Relaxed structures from a DFT study of WCl5 adsorbed on Si-terminated tetragonal WSi2(112)

They can include metastable forms and reference structures, such as a clean host or a free molecule. Learned potentials proposed many of the starting structures, and made any amorphous part.

A slab (Cl5Si60W25, net moment 0.9 μB), relaxed in rev-vdW-DF2 with the first 48 atoms held:
90
Lattice="12.8777 0 0 -3.2607 9.6582 0 0 0 25" pbc="T T F"
Si 3.079 3.092 6
Si 9.518 3.092 6
Si -0.154 6.311 6
Si 6.285 6.311 6
Si 3.051 9.531 6
Si 9.49 9.531 6
Si 5.51 2.3 6.67
Si 11.949 2.3 6.67
Si 2.276 5.519 6.67
Si 8.715 5.519 6.67
Si -0.957 8.739 6.67
Si 5.482 8.739 6.67
W 1.479 1.485 7.322
W 7.918 1.485 7.322
W 4.685 4.705 7.322
W 11.124 4.705 7.322
W 1.451 7.924 7.322
W 7.89 7.924 7.322
Si 3.887 0.671 7.973
Si 10.326 0.671 7.973
Si 0.654 3.89 7.973
Si 7.093 3.89 7.973
Si 3.86 7.109 7.973
Si 10.299 7.109 7.973
Si 3.085 3.098 8.643
Si 9.524 3.098 8.643
Si -0.148 6.317 8.643
Si 6.29 6.317 8.643
Si 3.057 9.537 8.643
Si 9.496 9.537 8.643
W 5.493 2.283 9.294
W 11.932 2.283 9.294
W 2.26 5.503 9.294
W 8.699 5.503 9.294
W -0.973 8.722 9.294
W 5.465 8.722 9.294
Si 1.462 1.468 9.946
Si 7.901 1.468 9.946
Si 4.668 4.688 9.946
Si 11.107 4.688 9.946
Si 1.435 7.907 9.946
Si 7.874 7.907 9.946
Si 3.893 0.676 10.616
Si 10.332 0.676 10.616
Si 0.66 3.896 10.616
Si 7.099 3.896 10.616
Si 3.866 7.115 10.616
Si 10.304 7.115 10.616
W 3.093 3.089 11.295
W 9.516 3.087 11.271
W -0.162 6.329 11.277
W 6.279 6.307 11.273
W 3.057 9.524 11.255
W 9.488 9.526 11.26
Si 5.523 2.278 11.893
Si 11.921 2.313 11.883
Si 2.278 5.528 11.863
Si 8.714 5.519 11.876
Si -0.964 8.737 11.86
Si 5.489 8.747 11.877
Si 1.461 1.412 12.663
Si 4.683 4.692 12.728
Si 1.449 7.915 12.725
Si 7.896 1.458 12.784
Si 11.104 4.655 12.783
Si 7.859 7.872 12.766
W 0.687 3.962 13.125
W 3.916 0.68 13.17
W 10.366 0.691 13.204
W 7.109 3.906 13.183
W 3.883 7.13 13.188
W 10.33 7.138 13.197
Si 2.942 2.998 13.886
Si 9.513 3.009 13.915
Si -0.151 6.247 13.895
Si 6.284 6.257 13.897
Si 9.476 9.421 13.855
Si 3.046 9.508 13.867
Si 8.919 5.401 14.35
Si -0.253 2.066 14.449
Si 2.442 5.443 14.408
Si -0.58 8.567 14.422
Si 5.591 8.711 14.361
Si 5.556 2.303 14.482
W 3.463 1.995 16.074
Cl 0.891 1.89 16.406
Cl 3.258 4.425 16.529
Cl -0.199 9.056 16.526
Cl 5.84 1.802 16.686
Cl 3.22 1.893 18.441

A slab (Cl5Si60W25, net moment 0.9 μB), relaxed in rev-vdW-DF2 with the first 48 atoms held:
90
Lattice="12.8777 0 0 -3.2607 9.6582 0 0 0 25" pbc="T T F"
Si 3.079 3.092 6
Si 9.518 3.092 6
Si -0.154 6.311 6
Si 6.285 6.311 6
Si 3.051 9.531 6
Si 9.49 9.531 6
Si 5.51 2.3 6.67
Si 11.949 2.3 6.67
Si 2.276 5.519 6.67
Si 8.715 5.519 6.67
Si -0.957 8.739 6.67
Si 5.482 8.739 6.67
W 1.479 1.485 7.322
W 7.918 1.485 7.322
W 4.685 4.705 7.322
W 11.124 4.705 7.322
W 1.451 7.924 7.322
W 7.89 7.924 7.322
Si 3.887 0.671 7.973
Si 10.326 0.671 7.973
Si 0.654 3.89 7.973
Si 7.093 3.89 7.973
Si 3.86 7.109 7.973
Si 10.299 7.109 7.973
Si 3.085 3.098 8.643
Si 9.524 3.098 8.643
Si -0.148 6.317 8.643
Si 6.29 6.317 8.643
Si 3.057 9.537 8.643
Si 9.496 9.537 8.643
W 5.493 2.283 9.294
W 11.932 2.283 9.294
W 2.26 5.503 9.294
W 8.699 5.503 9.294
W -0.973 8.722 9.294
W 5.465 8.722 9.294
Si 1.462 1.468 9.946
Si 7.901 1.468 9.946
Si 4.668 4.688 9.946
Si 11.107 4.688 9.946
Si 1.435 7.907 9.946
Si 7.874 7.907 9.946
Si 3.893 0.676 10.616
Si 10.332 0.676 10.616
Si 0.66 3.896 10.616
Si 7.099 3.896 10.616
Si 3.866 7.115 10.616
Si 10.304 7.115 10.616
W 3.076 3.087 11.259
W 9.524 3.085 11.255
W -0.157 6.306 11.27
W 6.299 6.309 11.296
W 3.044 9.549 11.277
W 9.484 9.526 11.273
Si 5.502 2.299 11.86
Si 11.956 2.308 11.877
Si 2.248 5.533 11.882
Si 8.728 5.497 11.894
Si -0.959 8.739 11.877
Si 5.483 8.747 11.863
Si 7.915 1.477 12.724
Si 4.665 4.631 12.663
Si 7.89 7.912 12.726
Si 1.448 1.434 12.767
Si 11.102 4.678 12.784
Si 1.431 7.874 12.783
W 3.892 7.182 13.125
W 3.918 0.699 13.197
W 10.349 0.69 13.188
W 0.694 3.911 13.204
W 7.121 3.899 13.169
W 10.314 7.125 13.183
Si 3.066 2.982 13.855
Si 9.512 3.07 13.867
Si -0.16 6.23 13.914
Si 6.144 6.215 13.886
Si 3.053 9.467 13.896
Si 9.49 9.477 13.897
Si 5.885 2.129 14.422
Si 12.053 2.276 14.36
Si 2.95 5.286 14.447
Si -0.755 8.621 14.351
Si 5.644 8.665 14.408
Si 8.757 5.526 14.483
W 6.666 5.218 16.075
Cl 4.093 5.113 16.406
Cl 6.26 2.62 16.526
Cl 6.456 7.65 16.526
Cl 9.042 5.021 16.687
Cl 6.421 5.12 18.441

A slab (Cl5Si60W25, net moment 0.8 μB), relaxed in rev-vdW-DF2 with the first 48 atoms held:
90
Lattice="12.8777 0 0 -3.2607 9.6582 0 0 0 25" pbc="T T F"
Si 3.079 3.092 6
Si 9.518 3.092 6
Si -0.154 6.311 6
Si 6.285 6.311 6
Si 3.051 9.531 6
Si 9.49 9.531 6
Si 5.51 2.3 6.67
Si 11.949 2.3 6.67
Si 2.276 5.519 6.67
Si 8.715 5.519 6.67
Si -0.957 8.739 6.67
Si 5.482 8.739 6.67
W 1.479 1.485 7.322
W 7.918 1.485 7.322
W 4.685 4.705 7.322
W 11.124 4.705 7.322
W 1.451 7.924 7.322
W 7.89 7.924 7.322
Si 3.887 0.671 7.973
Si 10.326 0.671 7.973
Si 0.654 3.89 7.973
Si 7.093 3.89 7.973
Si 3.86 7.109 7.973
Si 10.299 7.109 7.973
Si 3.085 3.098 8.643
Si 9.524 3.098 8.643
Si -0.148 6.317 8.643
Si 6.29 6.317 8.643
Si 3.057 9.537 8.643
Si 9.496 9.537 8.643
W 5.493 2.283 9.294
W 11.932 2.283 9.294
W 2.26 5.503 9.294
W 8.699 5.503 9.294
W -0.973 8.722 9.294
W 5.465 8.722 9.294
Si 1.462 1.468 9.946
Si 7.901 1.468 9.946
Si 4.668 4.688 9.946
Si 11.107 4.688 9.946
Si 1.435 7.907 9.946
Si 7.874 7.907 9.946
Si 3.893 0.676 10.616
Si 10.332 0.676 10.616
Si 0.66 3.896 10.616
Si 7.099 3.896 10.616
Si 3.866 7.115 10.616
Si 10.304 7.115 10.616
W 3.095 3.087 11.266
W 9.512 3.087 11.258
W -0.159 6.324 11.293
W 6.284 6.316 11.283
W 3.047 9.528 11.28
W 9.479 9.53 11.255
Si 5.508 2.292 11.877
Si 11.969 2.275 11.877
Si 2.287 5.518 11.863
Si 8.711 5.518 11.857
Si 5.49 8.741 11.88
Si -0.982 8.756 11.893
Si 7.873 1.468 12.744
Si 4.657 4.684 12.736
Si 11.051 4.681 12.672
Si 1.431 7.916 12.735
Si 1.435 1.458 12.824
Si 7.872 7.931 12.753
W 0.725 3.921 13.121
W 3.905 0.684 13.187
W 10.357 0.711 13.205
W 7.121 3.927 13.197
W 3.877 7.137 13.192
W 10.31 7.131 13.166
Si 3.025 3.077 13.895
Si 9.414 3.086 13.854
Si -0.242 6.174 13.886
Si 6.208 6.316 13.894
Si 2.98 9.534 13.904
Si 9.454 9.536 13.892
Si 5.415 2.489 14.351
Si 11.725 2.931 14.438
Si 2.209 5.665 14.406
Si 8.55 5.888 14.418
Si 5.375 8.961 14.358
Si -0.984 8.794 14.479
W -1.26 6.672 16.07
Cl -1.343 4.099 16.393
Cl 9.019 6.245 16.523
Cl 1.162 6.497 16.532
Cl -1.46 9.044 16.689
Cl -1.37 6.423 18.436

A slab (Cl5Si60W25), relaxed in rev-vdW-DF2 with the first 48 atoms held:
90
Lattice="12.8777 0 0 -3.2607 9.6582 0 0 0 25" pbc="T T F"
Si 3.079 3.092 6
Si 9.518 3.092 6
Si -0.154 6.311 6
Si 6.285 6.311 6
Si 3.051 9.531 6
Si 9.49 9.531 6
Si 5.51 2.3 6.67
Si 11.949 2.3 6.67
Si 2.276 5.519 6.67
Si 8.715 5.519 6.67
Si -0.957 8.739 6.67
Si 5.482 8.739 6.67
W 1.479 1.485 7.322
W 7.918 1.485 7.322
W 4.685 4.705 7.322
W 11.124 4.705 7.322
W 1.451 7.924 7.322
W 7.89 7.924 7.322
Si 3.887 0.671 7.973
Si 10.326 0.671 7.973
Si 0.654 3.89 7.973
Si 7.093 3.89 7.973
Si 3.86 7.109 7.973
Si 10.299 7.109 7.973
Si 3.085 3.098 8.643
Si 9.524 3.098 8.643
Si -0.148 6.317 8.643
Si 6.29 6.317 8.643
Si 3.057 9.537 8.643
Si 9.496 9.537 8.643
W 5.493 2.283 9.294
W 11.932 2.283 9.294
W 2.26 5.503 9.294
W 8.699 5.503 9.294
W -0.973 8.722 9.294
W 5.465 8.722 9.294
Si 1.462 1.468 9.946
Si 7.901 1.468 9.946
Si 4.668 4.688 9.946
Si 11.107 4.688 9.946
Si 1.435 7.907 9.946
Si 7.874 7.907 9.946
Si 3.893 0.676 10.616
Si 10.332 0.676 10.616
Si 0.66 3.896 10.616
Si 7.099 3.896 10.616
Si 3.866 7.115 10.616
Si 10.304 7.115 10.616
W 3.085 3.086 11.294
W 9.508 3.081 11.251
W -0.156 6.313 11.278
W 6.282 6.321 11.299
W 3.051 9.528 11.284
W 9.49 9.531 11.282
Si 5.528 2.272 11.85
Si 11.937 2.305 11.854
Si 2.272 5.505 11.874
Si 8.716 5.511 11.852
Si -0.964 8.727 11.872
Si 5.449 8.758 11.854
Si 1.459 1.461 12.727
Si 4.667 4.707 12.715
Si 1.408 7.892 12.739
Si 7.89 7.918 12.699
Si 7.884 1.454 12.76
Si 11.121 4.7 12.758
W 3.92 0.686 13.179
W 10.318 0.703 13.164
W 0.676 3.907 13.196
W 7.133 3.881 13.165
W 3.886 7.132 13.184
W 10.307 7.143 13.195
Si 9.56 3.119 13.818
Si 3.016 3.081 13.914
Si 6.293 6.228 13.925
Si -0.21 6.301 13.919
Si 2.997 9.471 13.899
Si 9.431 9.519 13.915
Si 12.001 2.292 14.417
Si 5.351 2.55 14.364
Si 8.804 5.493 14.413
Si 2.212 5.691 14.354
Si 5.745 8.565 14.363
Si -0.985 8.877 14.351
W 8.399 1.954 15.662
Cl 10.989 2.124 16.418
Cl 5.927 2.157 16.427
Cl 8.578 4.537 16.427
Cl 5.339 9.144 16.421
Cl 8.45 1.999 18.056
